Relaxed structures from a DFT study of these cases:
- F in place of one Ti atom in the top plane of the Si/Ti-terminated C54-TiSi2(131) surface; axes a < b < c
- F in place of one Ti atom 2.8 Å below the Si/Ti-terminated C54-TiSi2(131) surface; axes a < b < c
- F in place of one Ti atom 4.6 Å below the Si/Ti-terminated C54-TiSi2(131) surface; axes a < b < c

They can include metastable forms, forms that only their symmetry keeps from distorting, and reference structures, such as a clean host or a free molecule. Many lattices were held, and may come from another functional. Learned potentials proposed many of the starting structures, and made any amorphous part.

A slab (1 F, 40 Si and 19 Ti atoms), relaxed in rev-vdW-DF2 with the first 18 atoms held:
60
Lattice="8.3057 0 0 -4.139 8.8658 0 0 0 23.3" pbc="T T F"
Si -1.577 3.965 5.5
Si 1.216 3.954 5.54
Ti 3.972 3.96 5.52
Ti -2.25 8.393 5.52
Si 0.507 8.398 5.5
Si 3.299 8.387 5.54
Si 0.493 1.588 6.075
Si 3.285 1.577 6.115
Ti 6.042 1.582 6.095
Ti -0.18 6.015 6.095
Si 2.576 6.021 6.075
Si 5.368 6.01 6.115
Ti -0.194 3.316 7.821
Si 2.562 3.321 7.801
Si 5.355 3.31 7.841
Si -0.868 7.743 7.841
Ti 1.889 7.749 7.821
Si 4.646 7.754 7.801
Si 4.61 0.956 8.325
Si -1.612 5.389 8.322
Ti 1.866 0.94 8.362
Si 7.421 0.933 8.38
Si 1.2 5.363 8.392
Ti 3.947 5.374 8.374
Si 1.181 2.657 10.125
Ti 3.95 2.679 10.101
Si 6.707 2.667 10.081
Ti -2.269 7.1 10.102
Si 0.495 7.105 10.091
Si 3.257 7.092 10.147
Si 0.455 0.285 10.656
Si 3.28 0.296 10.703
Ti 6.015 0.3 10.699
Ti -0.209 4.725 10.681
Si 2.55 4.729 10.697
Si 5.333 4.727 10.688
Ti -0.22 2.003 12.401
Si 5.332 2.046 12.44
Si 2.56 2.062 12.372
Si -0.885 6.454 12.428
Si 4.653 6.474 12.365
Ti 1.852 6.448 12.466
Ti -2.284 8.549 12.904
Si 0.42 8.54 12.947
Si -1.619 4.066 12.98
Si 1.188 4.04 13.052
Ti 3.917 4.143 13.099
Si 3.308 8.47 13.109
Si 0.336 5.878 14.549
Si 6.601 1.456 14.556
Ti -2.27 5.853 14.647
Si 1.186 1.409 14.678
Ti 3.932 1.451 14.688
Si 3.241 6.13 14.781
Si 2.425 3.496 15.233
Ti -0.252 3.472 15.251
Si 5.311 3.541 15.335
Si -3.424 8.007 15.255
Si -0.954 7.986 15.276
F 2.641 6.341 16.331

A slab (1 F, 40 Si and 19 Ti atoms), relaxed in rev-vdW-DF2 with the first 18 atoms held:
60
Lattice="8.3057 0 0 -4.139 8.8658 0 0 0 23.3" pbc="T T F"
Si -1.577 3.965 5.5
Si 1.216 3.954 5.54
Ti 3.972 3.96 5.52
Ti -2.25 8.393 5.52
Si 0.507 8.398 5.5
Si 3.299 8.387 5.54
Si 0.493 1.588 6.075
Si 3.285 1.577 6.115
Ti 6.042 1.582 6.095
Ti -0.18 6.015 6.095
Si 2.576 6.021 6.075
Si 5.368 6.01 6.115
Ti -0.194 3.316 7.821
Si 2.562 3.321 7.801
Si 5.355 3.31 7.841
Si -0.868 7.743 7.841
Ti 1.889 7.749 7.821
Si 4.646 7.754 7.801
Si 4.606 0.956 8.324
Si -1.611 5.39 8.319
Ti 1.864 0.939 8.363
Si 7.42 0.934 8.379
Si 1.199 5.364 8.389
Ti 3.947 5.374 8.37
Si 1.182 2.66 10.128
Ti 3.962 2.674 10.114
Si 6.718 2.67 10.079
Ti -2.27 7.109 10.098
Si 0.486 7.108 10.09
Si 3.256 7.094 10.138
Si 0.443 0.295 10.655
Si 3.268 0.295 10.71
Ti 6.011 0.296 10.691
Ti -0.194 4.732 10.703
Si 2.548 4.727 10.676
Si 5.351 4.726 10.691
Ti -0.21 2.024 12.427
Si 5.343 2.008 12.44
Si 2.528 2.051 12.365
Si -0.915 6.466 12.414
Ti 1.847 6.455 12.442
Si 4.618 6.467 12.364
Ti -2.326 8.543 12.906
Si -1.623 4.074 12.967
Ti 3.954 4.075 12.955
Si 0.404 8.491 13.041
Si 1.207 4.078 13.106
Si 3.279 8.504 13.065
Si 6.593 1.445 14.609
Ti -2.246 5.863 14.645
Si 3.329 5.942 14.584
Si 1.197 1.422 14.694
Ti 3.903 1.475 14.678
Si 0.415 6.038 14.763
Ti -0.261 3.467 15.244
Si -3.602 7.966 15.244
Si 2.521 3.613 15.254
Si 5.282 3.553 15.277
Si -1.139 8.076 15.31
F 1.081 6.314 16.296

A slab (1 F, 40 Si and 19 Ti atoms), relaxed in rev-vdW-DF2 with the first 18 atoms held:
60
Lattice="8.3057 0 0 -4.139 8.8658 0 0 0 23.3" pbc="T T F"
Si -1.577 3.965 5.5
Si 1.216 3.954 5.54
Ti 3.972 3.96 5.52
Ti -2.25 8.393 5.52
Si 0.507 8.398 5.5
Si 3.299 8.387 5.54
Si 0.493 1.588 6.075
Si 3.285 1.577 6.115
Ti 6.042 1.582 6.095
Ti -0.18 6.015 6.095
Si 2.576 6.021 6.075
Si 5.368 6.01 6.115
Ti -0.194 3.316 7.821
Si 2.562 3.321 7.801
Si 5.355 3.31 7.841
Si -0.868 7.743 7.841
Ti 1.889 7.749 7.821
Si 4.646 7.754 7.801
Si 4.609 0.955 8.326
Si -1.61 5.39 8.32
Ti 1.865 0.94 8.365
Si 7.423 0.932 8.384
Si 1.198 5.363 8.385
Ti 3.952 5.375 8.375
Si 1.179 2.662 10.124
Ti 3.952 2.669 10.111
Si 6.71 2.67 10.076
Ti -2.267 7.102 10.107
Si 0.485 7.107 10.078
Si 3.267 7.092 10.146
Si 0.454 0.292 10.656
Si 3.268 0.29 10.705
Ti 6.015 0.298 10.697
Ti -0.204 4.736 10.7
Si 2.555 4.728 10.668
Si 5.338 4.725 10.689
Ti -0.225 2.01 12.405
Si 5.339 2.035 12.435
Si 2.539 2.05 12.368
Ti 1.845 6.446 12.409
Si 4.643 6.464 12.387
Si -0.884 6.447 12.474
Si 0.451 8.542 12.942
Si 1.195 4.047 13.021
Si -1.625 4.075 12.961
Ti 3.942 4.099 13.004
Ti -2.309 8.552 12.952
Si 3.292 8.478 13.107
Si 6.597 1.449 14.582
Si 3.219 5.949 14.643
Si 1.077 1.4 14.666
Ti 3.892 1.459 14.698
Ti -2.268 5.773 14.699
Si 0.516 5.827 14.698
Si -0.877 7.8 14.985
Ti -0.268 3.461 15.228
Si 2.498 3.549 15.2
Si 5.291 3.468 15.319
Si -3.513 7.91 15.303
F 3.675 0.06 16.284

A slab (1 F, 40 Si and 19 Ti atoms), relaxed in rev-vdW-DF2 with the first 18 atoms held:
60
Lattice="8.3057 0 0 -4.139 8.8658 0 0 0 23.3" pbc="T T F"
Si -1.577 3.965 5.5
Si 1.216 3.954 5.54
Ti 3.972 3.96 5.52
Ti -2.25 8.393 5.52
Si 0.507 8.398 5.5
Si 3.299 8.387 5.54
Si 0.493 1.588 6.075
Si 3.285 1.577 6.115
Ti 6.042 1.582 6.095
Ti -0.18 6.015 6.095
Si 2.576 6.021 6.075
Si 5.368 6.01 6.115
Ti -0.194 3.316 7.821
Si 2.562 3.321 7.801
Si 5.355 3.31 7.841
Si -0.868 7.743 7.841
Ti 1.889 7.749 7.821
Si 4.646 7.754 7.801
Si 4.606 0.959 8.309
Si -1.609 5.389 8.332
Ti 1.863 0.943 8.362
Si 7.42 0.934 8.378
Si 1.199 5.366 8.381
Ti 3.948 5.373 8.361
Si 1.183 2.671 10.133
Ti 3.958 2.675 10.099
Si 6.714 2.673 10.096
Ti -2.277 7.099 10.114
Si 0.475 7.083 10.092
Si 3.295 7.092 10.138
Ti 6.001 0.289 10.643
Si 2.558 4.739 10.642
Si 0.481 0.314 10.66
Si 3.25 0.294 10.653
Ti -0.216 4.727 10.725
Si 5.348 4.727 10.714
Ti -0.211 2.037 12.448
Si 2.581 2.031 12.351
Si 5.38 2.032 12.402
Ti 1.846 6.429 12.413
Si 4.647 6.45 12.412
Si -0.889 6.476 12.475
Si 0.481 8.545 12.858
Si 3.242 8.473 12.868
Si 1.234 4.029 13.018
Ti 3.926 4.074 12.959
Si -1.665 4.138 13.068
Ti -2.295 8.568 13.067
Ti 3.993 1.375 14.606
Si 6.562 1.467 14.602
Si 0.417 5.793 14.603
Si 1.336 1.645 14.68
Si 3.099 5.767 14.713
Si 4.307 8.295 15.015
Ti 1.792 7.876 15.142
Si 5.407 3.709 15.219
Si -0.889 7.828 15.193
Ti -0.308 3.465 15.278
Si 2.868 3.475 15.491
F -1.638 7.382 16.615

A slab (1 F, 40 Si and 19 Ti atoms), relaxed in rev-vdW-DF2 with the first 18 atoms held:
60
Lattice="8.3057 0 0 -4.139 8.8658 0 0 0 23.3" pbc="T T F"
Si -1.577 3.965 5.5
Si 1.216 3.954 5.54
Ti 3.972 3.96 5.52
Ti -2.25 8.393 5.52
Si 0.507 8.398 5.5
Si 3.299 8.387 5.54
Si 0.493 1.588 6.075
Si 3.285 1.577 6.115
Ti 6.042 1.582 6.095
Ti -0.18 6.015 6.095
Si 2.576 6.021 6.075
Si 5.368 6.01 6.115
Ti -0.194 3.316 7.821
Si 2.562 3.321 7.801
Si 5.355 3.31 7.841
Si -0.868 7.743 7.841
Ti 1.889 7.749 7.821
Si 4.646 7.754 7.801
Si 4.608 0.955 8.318
Si -1.608 5.39 8.327
Ti 1.863 0.941 8.367
Si 7.422 0.932 8.382
Si 1.2 5.366 8.381
Ti 3.946 5.374 8.367
Si 1.177 2.657 10.13
Ti 3.966 2.671 10.11
Si 6.713 2.662 10.092
Ti -2.27 7.1 10.116
Si 0.487 7.087 10.095
Si 3.277 7.086 10.153
Si 0.45 0.301 10.661
Si 3.26 0.295 10.67
Ti 6.006 0.285 10.661
Ti -0.212 4.717 10.704
Si 2.544 4.733 10.652
Si 5.356 4.723 10.71
Ti -0.213 2.019 12.447
Si 2.574 2.03 12.399
Ti 1.852 6.448 12.439
Si -0.868 6.464 12.443
Si 4.63 6.465 12.423
Si 5.389 1.99 12.467
Ti 3.937 4.078 12.898
Si 0.454 8.519 12.917
Ti -2.295 8.554 12.924
Si -1.643 4.144 12.991
Si 1.242 4.027 13.052
Si 3.294 8.485 13.051
Si 0.318 5.768 14.601
Si 6.618 1.343 14.689
Si 1.206 1.402 14.704
Ti 3.965 1.355 14.665
Si 3.233 5.822 14.665
Si 5.388 3.555 15.04
Si -3.462 7.831 15.229
Si -1.03 7.841 15.214
Ti 1.741 7.812 15.192
Si 2.752 3.503 15.276
Ti -0.243 3.389 15.461
F -0.191 3.422 17.258

A slab (1 F, 40 Si and 19 Ti atoms), relaxed in rev-vdW-DF2 with the first 18 atoms held:
60
Lattice="8.3057 0 0 -4.139 8.8658 0 0 0 23.3" pbc="T T F"
Si -1.577 3.965 5.5
Si 1.216 3.954 5.54
Ti 3.972 3.96 5.52
Ti -2.25 8.393 5.52
Si 0.507 8.398 5.5
Si 3.299 8.387 5.54
Si 0.493 1.588 6.075
Si 3.285 1.577 6.115
Ti 6.042 1.582 6.095
Ti -0.18 6.015 6.095
Si 2.576 6.021 6.075
Si 5.368 6.01 6.115
Ti -0.194 3.316 7.821
Si 2.562 3.321 7.801
Si 5.355 3.31 7.841
Si -0.868 7.743 7.841
Ti 1.889 7.749 7.821
Si 4.646 7.754 7.801
Si 4.607 0.958 8.317
Si -1.609 5.388 8.33
Ti 1.859 0.94 8.359
Si 7.42 0.932 8.382
Si 1.203 5.366 8.38
Ti 3.947 5.374 8.367
Si 1.189 2.656 10.13
Ti 3.97 2.674 10.118
Si 6.711 2.669 10.099
Ti -2.279 7.101 10.103
Si 0.481 7.094 10.082
Si 3.278 7.09 10.151
Si 0.451 0.308 10.654
Si 3.249 0.299 10.66
Ti 6.004 0.292 10.667
Ti -0.204 4.716 10.712
Si 2.556 4.733 10.656
Si 5.352 4.727 10.726
Si 2.581 2.03 12.388
Si -0.894 6.489 12.388
Ti 1.838 6.458 12.413
Si 4.618 6.464 12.43
Ti -0.199 2.013 12.451
Si 5.378 2.007 12.454
Si 0.444 8.531 12.916
Ti -2.304 8.555 12.918
Ti 3.937 4.084 12.956
Si 3.278 8.478 13.016
Si 1.273 4.019 13.063
Si -1.597 4.155 13.056
Si 0.288 5.798 14.509
Ti 3.954 1.344 14.674
Si 6.645 1.319 14.721
Si 1.215 1.374 14.727
Si 3.161 5.791 14.657
Si 5.391 3.411 14.977
Ti -0.225 3.409 15.248
Si -3.497 7.821 15.201
Ti 1.727 7.799 15.176
Si -1.061 7.855 15.227
Si 2.547 3.406 15.335
F 6.257 4.085 16.352

A slab (1 F, 40 Si and 19 Ti atoms), relaxed in rev-vdW-DF2 with the first 18 atoms held:
60
Lattice="8.3057 0 0 -4.139 8.8658 0 0 0 23.3" pbc="T T F"
Si -1.577 3.965 5.5
Si 1.216 3.954 5.54
Ti 3.972 3.96 5.52
Ti -2.25 8.393 5.52
Si 0.507 8.398 5.5
Si 3.299 8.387 5.54
Si 0.493 1.588 6.075
Si 3.285 1.577 6.115
Ti 6.042 1.582 6.095
Ti -0.18 6.015 6.095
Si 2.576 6.021 6.075
Si 5.368 6.01 6.115
Ti -0.194 3.316 7.821
Si 2.562 3.321 7.801
Si 5.355 3.31 7.841
Si -0.868 7.743 7.841
Ti 1.889 7.749 7.821
Si 4.646 7.754 7.801
Ti 1.864 0.938 8.336
Si 4.6 0.959 8.314
Si -1.606 5.391 8.315
Si 7.424 0.928 8.36
Si 1.212 5.363 8.404
Ti 3.947 5.38 8.401
Si 1.236 2.659 10.125
Ti 3.956 2.662 10.127
Si 6.736 2.66 10.091
Ti -2.306 7.098 10.088
Si 0.49 7.084 10.105
Si 3.258 7.103 10.189
Si 0.472 0.319 10.633
Ti 5.991 0.321 10.629
Si 3.257 0.268 10.67
Ti -0.198 4.691 10.653
Si 5.374 4.697 10.657
Si 2.52 4.758 10.794
Si -0.927 6.42 12.32
Ti -0.197 2.021 12.424
Si 2.509 2.018 12.371
Si 4.696 6.4 12.353
Si 5.365 2.015 12.455
Si 3.129 8.463 12.804
Si 0.492 8.559 12.836
Si -1.555 4.083 12.928
Si 1.278 4.234 12.921
Ti 3.959 4.043 13.033
Ti -2.213 8.446 13.002
F 1.625 6.127 13.488
Si 1.126 1.318 14.646
Ti 3.906 1.367 14.649
Si 6.643 1.201 14.694
Ti -2.178 5.735 14.685
Si 4.366 7.667 14.796
Ti 1.796 7.53 14.929
Si 2.294 3.657 15.044
Ti -0.29 3.39 15.172
Si 5.333 3.429 15.241
Si -0.799 7.825 15.294
Si 3.767 5.457 15.583
Si 0.123 5.791 15.943

A slab (1 F, 40 Si and 19 Ti atoms), relaxed in rev-vdW-DF2 with the first 18 atoms held:
60
Lattice="8.3057 0 0 -4.139 8.8658 0 0 0 23.3" pbc="T T F"
Si -1.577 3.965 5.5
Si 1.216 3.954 5.54
Ti 3.972 3.96 5.52
Ti -2.25 8.393 5.52
Si 0.507 8.398 5.5
Si 3.299 8.387 5.54
Si 0.493 1.588 6.075
Si 3.285 1.577 6.115
Ti 6.042 1.582 6.095
Ti -0.18 6.015 6.095
Si 2.576 6.021 6.075
Si 5.368 6.01 6.115
Ti -0.194 3.316 7.821
Si 2.562 3.321 7.801
Si 5.355 3.31 7.841
Si -0.868 7.743 7.841
Ti 1.889 7.749 7.821
Si 4.646 7.754 7.801
Si 4.534 0.951 8.213
Si 7.465 0.907 8.285
Si -1.616 5.386 8.336
Ti 1.872 0.943 8.353
Si 1.185 5.382 8.414
Ti 3.947 5.382 8.391
Si 1.335 2.741 10.148
Ti 3.946 2.713 10.078
Ti -2.316 7.123 10.094
Si 3.151 7.244 10.149
Si 7.082 2.448 10.19
Si 0.586 7.261 10.181
Si 3.176 0.285 10.658
Si 0.466 0.373 10.658
Ti -0.206 4.735 10.688
Si 5.368 4.727 10.726
Si 2.601 4.823 10.703
F 5.623 1.661 10.798
Si 4.614 6.491 12.344
Si 2.709 2.062 12.38
Si -0.93 6.447 12.432
Ti 0.045 2.101 12.479
Ti 1.875 6.516 12.481
Si -1.555 4.099 12.921
Ti -2.314 8.571 12.943
Si 0.284 8.477 12.974
Ti 4.006 4.113 13.077
Si 1.28 4.164 13.098
Si 3.377 8.562 13.083
Si 6.155 1.755 13.666
Ti 3.924 1.419 14.738
Ti -2.305 5.835 14.658
Si 0.355 5.911 14.736
Si 3.275 5.913 14.739
Si 1.247 1.396 14.86
Ti 1.785 8.037 15.076
Ti -0.306 3.437 15.194
Si 4.563 8.007 15.248
Si 2.466 3.538 15.269
Si -1.031 7.97 15.288
Si 5.244 3.539 15.452
Si 6.443 1.542 16.064
